Relaxed surfaces of Sn2AuPd5 (P4/mmm)

Miller indices refer to the conventional cell with roughly a = 4.1 Å, c = 7.9 Å. A slab's termination, or an adsorbate's site, needn't be the most stable one. Unless it was free, the lattice is the bulk crystal's, which may come from another functional.

A (112) slab (4 Au, 20 Pd and 8 Sn atoms), relaxed in RPBE:
32
Lattice="5.8799 0 0 0 9.9331 0 0 0 21.3986" pbc="T T F"
Sn 0 6.491 7.03
Au 2.94 6.461 6.989
Pd 0 1.455 7.241
Sn 2.94 1.46 7.203
Pd 1.48 3.96 7.181
Pd 4.4 3.96 7.181
Pd 1.462 8.917 7.194
Pd 4.418 8.917 7.194
Sn 2.94 4.711 9.424
Au 0 4.738 9.493
Pd 1.489 7.191 9.521
Pd 4.391 7.191 9.521
Sn 0 9.66 9.481
Pd 2.94 9.67 9.539
Pd 1.459 2.24 9.559
Pd 4.421 2.24 9.559
Pd 1.481 5.444 11.84
Pd 4.399 5.444 11.84
Pd 1.451 0.493 11.878
Pd 4.429 0.493 11.878
Au 2.94 2.946 11.906
Pd 0 7.948 11.86
Sn 2.94 7.957 11.918
Sn 0 2.973 11.975
Pd 1.46 3.724 14.218
Pd 4.42 3.724 14.218
Sn 0 6.224 14.196
Pd 2.94 6.229 14.157
Pd 1.478 8.7 14.204
Pd 4.402 8.7 14.204
Au 0 1.223 14.409
Sn 2.94 1.193 14.369

A (112) slab with H added as an adsorbate (8 Au, 1 H, 40 Pd and 16 Sn atoms), relaxed in RPBE with the first 32 atoms held:
65
Lattice="5.8799 9.9331 0 -5.8799 9.9331 0 0 0 21.3986" pbc="T T F"
Au -2.94 6.461 5.739
Au 2.94 6.461 5.739
Sn 0 6.491 5.78
Sn 0 16.424 5.78
Pd -1.48 3.96 5.931
Pd 1.48 3.96 5.931
Pd -4.418 8.917 5.944
Pd -1.462 8.917 5.944
Pd 1.462 8.917 5.944
Pd 4.418 8.917 5.944
Pd -1.48 13.893 5.931
Pd 1.48 13.893 5.931
Pd 0 1.455 5.991
Sn -2.94 11.393 5.953
Pd 0 11.388 5.991
Sn 2.94 11.393 5.953
Au 0 4.738 8.243
Sn 0 9.66 8.231
Sn -2.94 14.645 8.174
Sn 2.94 14.645 8.174
Au 0 14.671 8.243
Sn 0 19.594 8.231
Pd -1.489 7.191 8.271
Pd 1.489 7.191 8.271
Pd -2.94 9.67 8.289
Pd 2.94 9.67 8.289
Pd -4.421 12.173 8.309
Pd -1.459 12.173 8.309
Pd 1.459 12.173 8.309
Pd 4.421 12.173 8.309
Pd -1.489 17.124 8.271
Pd 1.489 17.124 8.271
Pd -1.482 5.453 10.593
Pd 1.485 5.452 10.596
Pd 0.01 7.954 10.618
Pd -4.431 10.429 10.629
Pd -1.449 10.429 10.629
Pd 1.455 10.428 10.638
Pd 4.425 10.428 10.638
Pd -1.485 15.385 10.596
Pd 1.482 15.386 10.593
Pd -0.01 17.887 10.618
Sn 0.003 2.98 10.721
Sn -2.94 7.966 10.67
Sn 2.94 7.961 10.663
Au -2.94 12.884 10.655
Sn -0.003 12.914 10.721
Au 2.94 12.893 10.651
Pd -2.94 6.244 12.917
Sn -0.013 6.233 12.945
Sn 0.013 16.166 12.945
Pd -1.453 3.737 12.973
Pd 1.462 3.727 12.964
Pd 2.94 6.239 12.957
Pd -4.402 8.711 12.96
Pd -1.478 8.711 12.96
Pd 1.5 8.704 13.013
Pd 4.38 8.704 13.013
Pd -1.462 13.66 12.964
Pd 1.453 13.671 12.973
Au 0 1.224 13.148
Sn -2.94 11.137 13.124
Au 0 11.157 13.148
Sn 2.94 11.177 13.101
H 2.94 7.859 13.845

A (112) slab with H added as an adsorbate (8 Au, 1 H, 40 Pd and 16 Sn atoms), relaxed in RPBE with the first 32 atoms held:
65
Lattice="5.8799 9.9331 0 -5.8799 9.9331 0 0 0 21.3986" pbc="T T F"
Au -2.94 6.461 5.739
Au 2.94 6.461 5.739
Sn 0 6.491 5.78
Sn 0 16.424 5.78
Pd -1.48 3.96 5.931
Pd 1.48 3.96 5.931
Pd -4.418 8.917 5.944
Pd -1.462 8.917 5.944
Pd 1.462 8.917 5.944
Pd 4.418 8.917 5.944
Pd -1.48 13.893 5.931
Pd 1.48 13.893 5.931
Pd 0 1.455 5.991
Sn -2.94 11.393 5.953
Pd 0 11.388 5.991
Sn 2.94 11.393 5.953
Au 0 4.738 8.243
Sn 0 9.66 8.231
Sn -2.94 14.645 8.174
Sn 2.94 14.645 8.174
Au 0 14.671 8.243
Sn 0 19.594 8.231
Pd -1.489 7.191 8.271
Pd 1.489 7.191 8.271
Pd -2.94 9.67 8.289
Pd 2.94 9.67 8.289
Pd -4.421 12.173 8.309
Pd -1.459 12.173 8.309
Pd 1.459 12.173 8.309
Pd 4.421 12.173 8.309
Pd -1.489 17.124 8.271
Pd 1.489 17.124 8.271
Pd -1.48 5.44 10.595
Pd 1.48 5.44 10.595
Pd 0 7.951 10.604
Pd -4.433 10.433 10.64
Pd -1.448 10.425 10.626
Pd 1.448 10.425 10.626
Pd 4.433 10.433 10.64
Pd -1.481 15.376 10.592
Pd 1.481 15.376 10.592
Pd 0 17.883 10.606
Sn 0 2.982 10.683
Sn -2.942 7.956 10.659
Sn 2.942 7.956 10.659
Au -2.947 12.88 10.667
Sn 0 12.907 10.72
Au 2.947 12.88 10.667
Pd -2.943 6.225 12.903
Sn 0 6.245 12.935
Pd 2.943 6.225 12.903
Pd -4.405 8.69 12.95
Pd 4.405 8.69 12.95
Sn 0 16.155 12.948
Pd -1.441 3.717 13.005
Pd 1.441 3.717 13.005
Pd -1.478 8.689 12.954
Pd 1.478 8.689 12.954
Pd -1.461 13.656 12.965
Pd 1.461 13.656 12.965
Sn -2.908 11.099 13.101
Sn 2.908 11.099 13.101
Au 0 1.177 13.182
Au 0 11.16 13.169
H 0 2.994 13.901

A (112) slab with S added as an adsorbate (8 Au, 40 Pd, 1 S and 16 Sn atoms), relaxed in RPBE with the first 32 atoms held:
65
Lattice="5.8799 9.9331 0 -5.8799 9.9331 0 0 0 21.3986" pbc="T T F"
Au -2.94 6.461 5.739
Au 2.94 6.461 5.739
Sn 0 6.491 5.78
Sn 0 16.424 5.78
Pd -1.48 3.96 5.931
Pd 1.48 3.96 5.931
Pd -4.418 8.917 5.944
Pd -1.462 8.917 5.944
Pd 1.462 8.917 5.944
Pd 4.418 8.917 5.944
Pd -1.48 13.893 5.931
Pd 1.48 13.893 5.931
Pd 0 1.455 5.991
Sn -2.94 11.393 5.953
Pd 0 11.388 5.991
Sn 2.94 11.393 5.953
Au 0 4.738 8.243
Sn 0 9.66 8.231
Sn -2.94 14.645 8.174
Sn 2.94 14.645 8.174
Au 0 14.671 8.243
Sn 0 19.594 8.231
Pd -1.489 7.191 8.271
Pd 1.489 7.191 8.271
Pd -2.94 9.67 8.289
Pd 2.94 9.67 8.289
Pd -4.421 12.173 8.309
Pd -1.459 12.173 8.309
Pd 1.459 12.173 8.309
Pd 4.421 12.173 8.309
Pd -1.489 17.124 8.271
Pd 1.489 17.124 8.271
Pd 1.484 5.445 10.574
Pd -1.49 5.454 10.6
Pd -0.016 7.949 10.625
Pd -4.42 10.412 10.643
Pd -1.46 10.412 10.643
Pd 1.447 10.426 10.628
Pd 4.433 10.426 10.628
Au -2.94 12.885 10.641
Pd -1.484 15.378 10.574
Pd 1.49 15.388 10.6
Pd 0.016 17.882 10.625
Sn -0.004 2.971 10.728
Sn -2.94 7.954 10.696
Sn 2.94 7.964 10.672
Sn 0.004 12.904 10.728
Au 2.94 12.884 10.651
Sn 0.04 6.222 12.939
Pd 2.94 6.237 12.895
Sn -0.04 16.156 12.939
Pd -1.464 3.72 12.964
Pd 1.459 3.747 12.96
Pd -2.94 6.211 13.005
Pd 1.483 8.721 12.956
Pd 4.396 8.721 12.956
Pd -1.459 13.68 12.96
Pd 1.464 13.653 12.964
Pd -4.41 8.714 13.063
Pd -1.47 8.714 13.063
Sn 2.94 11.145 13.123
Sn -2.94 11.209 13.112
Au 0.002 1.224 13.161
Au -0.002 11.158 13.161
S -2.94 7.848 14.73

A (112) slab with S added as an adsorbate (8 Au, 40 Pd, 1 S and 16 Sn atoms), relaxed in RPBE with the first 32 atoms held:
65
Lattice="5.8799 9.9331 0 -5.8799 9.9331 0 0 0 21.3986" pbc="T T F"
Au -2.94 6.461 5.739
Au 2.94 6.461 5.739
Sn 0 6.491 5.78
Sn 0 16.424 5.78
Pd -1.48 3.96 5.931
Pd 1.48 3.96 5.931
Pd -4.418 8.917 5.944
Pd -1.462 8.917 5.944
Pd 1.462 8.917 5.944
Pd 4.418 8.917 5.944
Pd -1.48 13.893 5.931
Pd 1.48 13.893 5.931
Pd 0 1.455 5.991
Sn -2.94 11.393 5.953
Pd 0 11.388 5.991
Sn 2.94 11.393 5.953
Au 0 4.738 8.243
Sn 0 9.66 8.231
Sn -2.94 14.645 8.174
Sn 2.94 14.645 8.174
Au 0 14.671 8.243
Sn 0 19.594 8.231
Pd -1.489 7.191 8.271
Pd 1.489 7.191 8.271
Pd -2.94 9.67 8.289
Pd 2.94 9.67 8.289
Pd -4.421 12.173 8.309
Pd -1.459 12.173 8.309
Pd 1.459 12.173 8.309
Pd 4.421 12.173 8.309
Pd -1.489 17.124 8.271
Pd 1.489 17.124 8.271
Pd 1.467 5.443 10.578
Pd -1.492 5.468 10.591
Pd -0.002 7.954 10.605
Pd -4.408 10.406 10.643
Pd -1.443 10.432 10.619
Pd 1.462 10.435 10.626
Pd 4.44 10.43 10.619
Au -2.949 12.875 10.638
Au 2.933 12.905 10.642
Pd -1.505 15.368 10.564
Pd 0.001 17.865 10.645
Sn -0.004 2.972 10.709
Sn -2.958 7.945 10.688
Sn 2.946 7.965 10.663
Sn 0.011 12.919 10.724
Pd 1.451 15.416 10.661
Pd -1.448 3.697 12.945
Sn 0.049 6.236 12.947
Pd 2.907 6.231 12.901
Pd -1.443 8.747 12.947
Pd 1.484 8.725 12.943
Pd 4.392 8.719 12.945
Pd 1.445 3.723 12.958
Pd -2.772 6.202 12.983
Pd -4.347 8.802 13.015
Pd -1.479 13.648 12.957
Pd 1.466 13.684 12.967
Sn -0.146 16.13 13.036
Au -0.003 1.23 13.137
Sn -2.917 11.195 13.115
Sn 2.944 11.153 13.113
Au 0.023 11.181 13.153
S 1.673 16.995 14.639
